Relaxed structures from a DFT study of NF3 adsorbed on α-cristobalite SiO2(101) with 4.9 single silanols per nm²

They can include metastable forms and reference structures, such as a clean host or a free molecule. Learned potentials proposed many of the starting structures, and made any amorphous part.

A slab (F3H16NO64Si32), relaxed in r2SCAN+rVV10 with the first 40 atoms held:
116
Lattice="12.8567 0 0 -2.0524 12.6918 0 0 0 25" pbc="T T F"
H 7.08 2.814 5
H 3.353 5.987 5
H -0.375 9.16 5
H 8.755 12.333 5
H 1.73 0.184 5.474
H 10.859 3.357 5.474
H 7.132 6.53 5.474
H 3.405 9.703 5.474
O 5.86 1.102 6.332
O 2.133 4.275 6.332
O 11.262 7.448 6.332
O 7.535 10.621 6.332
Si 6.589 2.542 6.355
Si 2.862 5.715 6.355
Si -0.866 8.888 6.355
Si 8.264 12.061 6.355
Si 2.254 0.294 6.843
O 9.267 0.518 6.773
Si 11.383 3.467 6.843
O 5.539 3.691 6.773
Si 7.656 6.64 6.843
O 1.812 6.864 6.773
Si 3.929 9.813 6.843
O 10.941 10.037 6.773
O 0 2.816 6.898
O 9.129 5.989 6.898
O 5.402 9.162 6.898
O 1.675 12.335 6.898
Si 5.232 0.017 7.345
O 2.383 1.84 7.29
Si 1.505 3.19 7.345
O 11.512 5.013 7.29
Si 10.634 6.363 7.345
O 7.785 8.186 7.29
Si 6.907 9.536 7.345
O 4.058 11.358 7.29
O 7.806 2.577 7.414
O 4.078 5.75 7.414
O 0.351 8.923 7.414
O 9.48 12.096 7.414
Si 9.105 1.718 7.853
O 10.407 2.674 7.864
Si 5.378 4.892 7.854
O 6.679 5.848 7.863
Si 1.65 8.064 7.855
O 2.952 9.02 7.864
Si 10.78 11.239 7.852
O -0.774 12.193 7.863
O 5.251 0.661 8.823
O 1.527 3.833 8.822
O 10.646 7.005 8.824
O 6.923 10.176 8.825
O 8.915 1.141 9.351
O 5.19 4.318 9.353
O 1.458 7.494 9.356
O 10.583 10.674 9.352
O 0.048 2.186 10.235
O 9.172 5.361 10.249
O 5.452 8.53 10.248
O 1.742 11.698 10.244
Si 4.575 0.426 10.263
Si 0.843 3.598 10.258
Si 9.968 6.772 10.266
Si 6.245 9.943 10.265
O 3.557 1.635 10.592
O -0.168 4.815 10.579
O 8.964 7.991 10.599
O 5.234 11.159 10.591
Si 9.378 1.364 10.888
Si 5.65 4.536 10.893
Si 1.92 7.706 10.896
Si 11.054 10.895 10.887
O 10.849 0.759 11.149
O -0.33 10.292 11.133
O 9.495 2.932 11.246
O 7.12 3.93 11.158
O 3.392 7.104 11.154
O 5.764 6.104 11.259
O 2.034 9.273 11.268
O -1.686 12.46 11.263
O 5.732 0.451 11.393
Si 12.394 1.147 11.378
O 1.997 3.615 11.391
Si 8.668 4.311 11.385
O 11.13 6.786 11.392
Si 4.94 7.484 11.385
O 7.405 9.967 11.394
Si 1.217 10.659 11.379
Si 3.321 2.754 11.743
Si -0.406 5.92 11.742
Si 8.731 9.112 11.748
Si 5.001 12.277 11.744
O 8.323 0.582 11.835
O 4.589 3.753 11.833
O 0.862 6.922 11.84
O 10.005 10.106 11.834
O -0.23 1.841 12.836
O 5.174 8.164 12.848
O 1.448 11.34 12.844
O 8.909 4.975 12.852
O -0.752 5.171 13.146
H 0.673 1.792 13.18
O 2.968 2.03 13.157
H 9.818 4.942 13.179
H 6.075 8.107 13.193
O 8.379 8.405 13.171
H 2.356 11.302 13.177
O 4.645 11.549 13.156
H 3.363 1.169 13.335
H -0.398 4.284 13.278
H 5.043 10.69 13.333
H 8.851 7.601 13.408
N -0.31 9.095 13.954
F -1.21 8.049 14.133
F -1.042 10.168 14.411
F 0.566 8.884 14.998

A slab (F3H16NO64Si32), relaxed in r2SCAN+rVV10 with the first 40 atoms held:
116
Lattice="12.8567 0 0 -2.0524 12.6918 0 0 0 25" pbc="T T F"
H 7.08 2.814 5
H 3.353 5.987 5
H -0.375 9.16 5
H 8.755 12.333 5
H 1.73 0.184 5.474
H 10.859 3.357 5.474
H 7.132 6.53 5.474
H 3.405 9.703 5.474
O 5.86 1.102 6.332
O 2.133 4.275 6.332
O 11.262 7.448 6.332
O 7.535 10.621 6.332
Si 6.589 2.542 6.355
Si 2.862 5.715 6.355
Si -0.866 8.888 6.355
Si 8.264 12.061 6.355
Si 2.254 0.294 6.843
O 9.267 0.518 6.773
Si 11.383 3.467 6.843
O 5.539 3.691 6.773
Si 7.656 6.64 6.843
O 1.812 6.864 6.773
Si 3.929 9.813 6.843
O 10.941 10.037 6.773
O 0 2.816 6.898
O 9.129 5.989 6.898
O 5.402 9.162 6.898
O 1.675 12.335 6.898
Si 5.232 0.017 7.345
O 2.383 1.84 7.29
Si 1.505 3.19 7.345
O 11.512 5.013 7.29
Si 10.634 6.363 7.345
O 7.785 8.186 7.29
Si 6.907 9.536 7.345
O 4.058 11.358 7.29
O 7.806 2.577 7.414
O 4.078 5.75 7.414
O 0.351 8.923 7.414
O 9.48 12.096 7.414
Si 9.106 1.719 7.852
O 10.408 2.675 7.863
Si 5.378 4.891 7.852
O 6.679 5.848 7.863
Si 1.651 8.064 7.853
O 2.952 9.021 7.863
Si 10.78 11.238 7.852
O -0.775 12.194 7.863
O 5.248 0.664 8.82
O 1.521 3.833 8.824
O 10.652 7.009 8.822
O 6.907 10.175 8.827
O 5.191 4.306 9.346
O 8.924 1.147 9.353
O 1.462 7.488 9.351
O 10.594 10.664 9.351
O 9.172 5.368 10.236
O 1.729 11.707 10.242
Si 4.564 0.432 10.258
O 0.053 2.189 10.25
Si 0.843 3.604 10.264
Si 9.968 6.778 10.259
O 5.442 8.546 10.276
Si 6.237 9.956 10.276
O 3.549 1.646 10.581
O -0.17 4.819 10.589
O 8.958 7.995 10.586
O 5.239 11.18 10.614
Si 9.39 1.378 10.888
Si 5.656 4.533 10.883
Si 1.927 7.707 10.888
Si 11.064 10.883 10.887
O 7.126 3.927 11.149
O -0.323 10.278 11.148
O 10.855 0.763 11.161
O 9.511 2.947 11.245
O 5.774 6.103 11.229
O 3.392 7.091 11.151
O 2.05 9.277 11.245
O -1.681 12.451 11.254
O 5.722 0.464 11.387
Si 12.405 1.14 11.386
O 2.001 3.627 11.395
Si 8.671 4.319 11.375
O 11.124 6.795 11.391
Si 4.938 7.475 11.394
O 7.409 9.976 11.394
Si 1.225 10.656 11.378
Si 3.324 2.761 11.738
Si -0.406 5.937 11.741
Si 8.731 9.111 11.74
O 8.328 0.609 11.836
O 4.596 3.755 11.829
O 0.861 6.936 11.832
O 10.008 10.101 11.831
Si 4.999 12.312 11.752
O 8.907 5 12.837
O 1.463 11.331 12.842
O -0.213 1.809 12.853
O 5.159 8.103 12.875
H 0.697 1.776 13.18
O 2.973 2.032 13.151
H 9.813 4.957 13.173
O -0.761 5.211 13.155
H 6.067 8.115 13.202
O 8.393 8.382 13.158
H 2.364 11.269 13.189
O 4.63 11.642 13.185
H 3.386 1.181 13.333
H -0.346 4.363 13.343
H 8.766 7.507 13.311
H 5.234 11.003 13.575
N 8.265 11.213 14.156
F 8.199 12.577 14.3
F 7.077 10.809 14.788
F 9.201 10.871 15.095

A slab (F3H16NO64Si32), relaxed in r2SCAN+rVV10 with the first 40 atoms held:
116
Lattice="12.8567 0 0 -2.0524 12.6918 0 0 0 25" pbc="T T F"
H 7.08 2.814 5
H 3.353 5.987 5
H -0.375 9.16 5
H 8.755 12.333 5
H 1.73 0.184 5.474
H 10.859 3.357 5.474
H 7.132 6.53 5.474
H 3.405 9.703 5.474
O 5.86 1.102 6.332
O 2.133 4.275 6.332
O 11.262 7.448 6.332
O 7.535 10.621 6.332
Si 6.589 2.542 6.355
Si 2.862 5.715 6.355
Si -0.866 8.888 6.355
Si 8.264 12.061 6.355
Si 2.254 0.294 6.843
O 9.267 0.518 6.773
Si 11.383 3.467 6.843
O 5.539 3.691 6.773
Si 7.656 6.64 6.843
O 1.812 6.864 6.773
Si 3.929 9.813 6.843
O 10.941 10.037 6.773
O 0 2.816 6.898
O 9.129 5.989 6.898
O 5.402 9.162 6.898
O 1.675 12.335 6.898
Si 5.232 0.017 7.345
O 2.383 1.84 7.29
Si 1.505 3.19 7.345
O 11.512 5.013 7.29
Si 10.634 6.363 7.345
O 7.785 8.186 7.29
Si 6.907 9.536 7.345
O 4.058 11.358 7.29
O 7.806 2.577 7.414
O 4.078 5.75 7.414
O 0.351 8.923 7.414
O 9.48 12.096 7.414
Si 9.105 1.718 7.854
O 10.407 2.674 7.864
Si 5.378 4.891 7.853
O 6.679 5.848 7.863
Si 1.651 8.065 7.853
O 2.953 9.021 7.863
Si 10.781 11.239 7.852
O -0.775 12.195 7.863
O 5.25 0.667 8.819
O 1.522 3.831 8.824
O 10.643 7.005 8.825
O 6.918 10.178 8.824
O 8.914 1.143 9.353
O 5.19 4.313 9.35
O 1.464 7.491 9.352
O 10.595 10.665 9.35
O 0.054 2.184 10.247
O 9.182 5.353 10.249
O 1.738 11.704 10.239
Si 4.57 0.432 10.257
Si 0.843 3.599 10.264
Si 9.968 6.769 10.267
O 5.457 8.534 10.258
Si 6.244 9.949 10.267
O 3.552 1.641 10.585
O -0.169 4.814 10.59
O 8.951 7.978 10.605
O 5.232 11.164 10.596
Si 9.384 1.36 10.889
Si 5.654 4.532 10.888
Si 1.93 7.709 10.89
Si 11.066 10.882 10.886
O 10.854 0.753 11.143
O -0.319 10.281 11.144
O 7.123 3.923 11.15
O 5.773 6.101 11.247
O 3.399 7.1 11.153
O 9.499 2.927 11.256
O 2.051 9.277 11.253
O -1.681 12.449 11.258
O 5.732 0.465 11.383
Si 12.399 1.136 11.382
O 2 3.621 11.396
Si 8.67 4.306 11.385
O 11.131 6.793 11.393
Si 4.946 7.479 11.388
O 7.411 9.978 11.389
Si 1.228 10.659 11.378
Si 3.324 2.756 11.741
Si -0.401 5.933 11.742
Si 8.73 9.112 11.744
Si 4.995 12.288 11.741
O 8.331 0.576 11.839
O 4.594 3.753 11.831
O 0.868 6.931 11.832
O 10.015 10.089 11.825
O -0.23 1.811 12.847
O 8.903 4.978 12.85
O 1.465 11.341 12.839
O 5.18 8.139 12.857
H 0.674 1.766 13.189
O 2.975 2.025 13.154
H 9.809 4.939 13.184
O -0.752 5.207 13.157
H 6.089 8.113 13.187
O 8.369 8.418 13.173
H 2.371 11.292 13.176
O 4.614 11.582 13.158
H 3.371 1.164 13.324
H -0.349 4.351 13.336
H 8.801 7.586 13.393
H 5.112 10.801 13.422
F 8.537 11.662 13.795
N 7.402 11.392 14.53
F 7.068 12.64 15.006
F 7.929 10.79 15.655

A slab (F3H16NO64Si32), relaxed in r2SCAN+rVV10 with the first 40 atoms held:
116
Lattice="12.8567 0 0 -2.0524 12.6918 0 0 0 25" pbc="T T F"
H 7.08 2.814 5
H 3.353 5.987 5
H -0.375 9.16 5
H 8.755 12.333 5
H 1.73 0.184 5.474
H 10.859 3.357 5.474
H 7.132 6.53 5.474
H 3.405 9.703 5.474
O 5.86 1.102 6.332
O 2.133 4.275 6.332
O 11.262 7.448 6.332
O 7.535 10.621 6.332
Si 6.589 2.542 6.355
Si 2.862 5.715 6.355
Si -0.866 8.888 6.355
Si 8.264 12.061 6.355
Si 2.254 0.294 6.843
O 9.267 0.518 6.773
Si 11.383 3.467 6.843
O 5.539 3.691 6.773
Si 7.656 6.64 6.843
O 1.812 6.864 6.773
Si 3.929 9.813 6.843
O 10.941 10.037 6.773
O 0 2.816 6.898
O 9.129 5.989 6.898
O 5.402 9.162 6.898
O 1.675 12.335 6.898
Si 5.232 0.017 7.345
O 2.383 1.84 7.29
Si 1.505 3.19 7.345
O 11.512 5.013 7.29
Si 10.634 6.363 7.345
O 7.785 8.186 7.29
Si 6.907 9.536 7.345
O 4.058 11.358 7.29
O 7.806 2.577 7.414
O 4.078 5.75 7.414
O 0.351 8.923 7.414
O 9.48 12.096 7.414
Si 9.106 1.718 7.852
O 10.407 2.675 7.864
Si 5.378 4.892 7.854
O 6.679 5.848 7.863
Si 1.651 8.065 7.854
O 2.953 9.021 7.863
Si 10.78 11.238 7.853
O -0.775 12.194 7.863
O 5.249 0.661 8.823
O 1.52 3.836 8.822
O 10.649 7.008 8.822
O 6.922 10.179 8.823
O 8.918 1.136 9.348
O 5.188 4.319 9.353
O 1.461 7.494 9.354
O 10.591 10.665 9.352
O 0.042 2.197 10.242
O 9.162 5.38 10.248
O 5.446 8.54 10.247
O 1.72 11.712 10.244
Si 4.566 0.433 10.261
Si 0.837 3.609 10.26
Si 9.965 6.787 10.262
Si 6.239 9.953 10.262
O 3.556 1.65 10.582
O -0.173 4.826 10.586
O 8.962 8.01 10.584
O 5.23 11.171 10.585
Si 9.379 1.371 10.884
Si 5.647 4.542 10.892
Si 1.92 7.717 10.893
Si 11.052 10.893 10.889
O 10.847 0.765 11.156
O 9.493 2.945 11.219
O 7.116 3.937 11.158
O 3.39 7.112 11.159
O -0.336 10.285 11.157
O -1.684 12.463 11.244
O 5.762 6.112 11.252
O 2.037 9.286 11.255
O 5.723 0.455 11.393
Si 12.395 1.148 11.378
O 1.994 3.627 11.391
Si 8.664 4.32 11.377
O 11.123 6.803 11.392
Si 4.938 7.492 11.385
O 7.396 9.977 11.394
Si 1.212 10.666 11.383
Si 3.318 2.763 11.739
Si -0.41 5.939 11.742
Si 8.723 9.12 11.741
Si 4.997 12.287 11.74
O 8.317 0.596 11.83
O 4.586 3.763 11.835
O 0.858 6.939 11.835
O 9.99 10.122 11.836
O -0.223 1.821 12.843
O 8.909 4.973 12.849
O 5.178 8.17 12.847
O 1.449 11.349 12.844
O 2.961 2.029 13.148
H 0.686 1.787 13.174
H 9.816 4.934 13.183
O -0.767 5.211 13.154
H 6.084 8.124 13.182
O 8.37 8.391 13.154
H 2.354 11.304 13.182
O 4.652 11.561 13.156
H 3.356 1.168 13.321
H -0.388 4.345 13.332
H 5.05 10.702 13.331
H 8.797 7.551 13.35
N 9.88 1.916 14.143
F 8.589 2.05 14.607
F 10.504 3.003 14.747
F 10.346 0.869 14.904
